Relaxed point defects in CdTe (F-43m)

Each is one defect in a periodic cell, named by the atoms that it adds and removes. Nearby atoms may have rearranged, and its site needn't be the most stable one. Unless it was free, the lattice is the bulk crystal's, which may come from another functional.

One Te vacancy (Cd32Te31), relaxed in r2SCAN+rVV10:
63
Lattice="0 13.0402 0 -13.0402 0 0 -13.0402 13.0402 13.0402" pbc="T T T"
Cd -6.641 6.47 0.02
Cd -3.206 9.904 0.02
Cd -12.684 0.668 0.352
Cd -10.445 2.907 0.352
Te -8.37 4.731 1.524
Te -14.508 11.633 1.524
Te -4.87 1.643 1.616
Te -14.615 4.838 1.601
Te -11.42 8.133 1.616
Te -4.855 8.118 1.568
Te -8.112 11.375 1.571
Cd -12.684 2.907 2.591
Cd -6.562 3.301 3.141
Cd -13.078 9.825 3.141
Cd -16.26 6.483 3.236
Cd -6.466 9.729 3.234
Cd -9.781 6.463 3.255
Cd -16.24 13.044 3.255
Cd -9.412 12.675 3.624
Te -11.512 4.731 4.666
Te -14.508 14.775 4.666
Te -4.92 4.881 4.835
Te -14.658 8.183 4.835
Te -8.168 8.143 4.868
Te -11.465 11.375 4.924
Te -4.88 11.431 4.868
Te -8.112 14.728 4.924
Cd -13.016 6.47 6.395
Cd -16.247 16.279 6.395
Cd -6.528 6.511 6.508
Cd -16.287 9.791 6.508
Cd -13.078 13.159 6.474
Cd -9.895 16.341 6.474
Cd -9.802 9.729 6.57
Cd -19.506 13.065 6.57
Te -17.947 8.17 8.129
Te -14.658 11.464 8.116
Te -8.201 17.922 8.116
Te -14.694 17.957 8.08
Te -8.168 11.431 8.156
Te -17.895 14.731 8.181
Te -11.42 14.684 8.166
Te -11.468 21.158 8.181
Cd -19.568 9.791 9.789
Cd -13.016 9.904 9.83
Cd -22.821 13.044 9.836
Cd -16.26 13.063 9.816
Cd -19.681 16.279 9.83
Cd -13.087 16.35 9.755
Cd -22.84 19.523 9.816
Cd -16.312 19.576 9.764
Te -17.96 11.464 11.418
Te -17.996 17.957 11.382
Te -21.241 21.224 11.418
Te -14.694 21.259 11.382
Te -14.615 14.699 11.462
Te -24.476 17.878 11.462
Te -24.552 11.633 11.568
Te -21.41 14.775 11.568
Cd -19.602 13.159 12.998
Cd -16.321 16.35 12.99
Cd -13.087 19.584 12.99
Cd -22.936 22.865 12.998
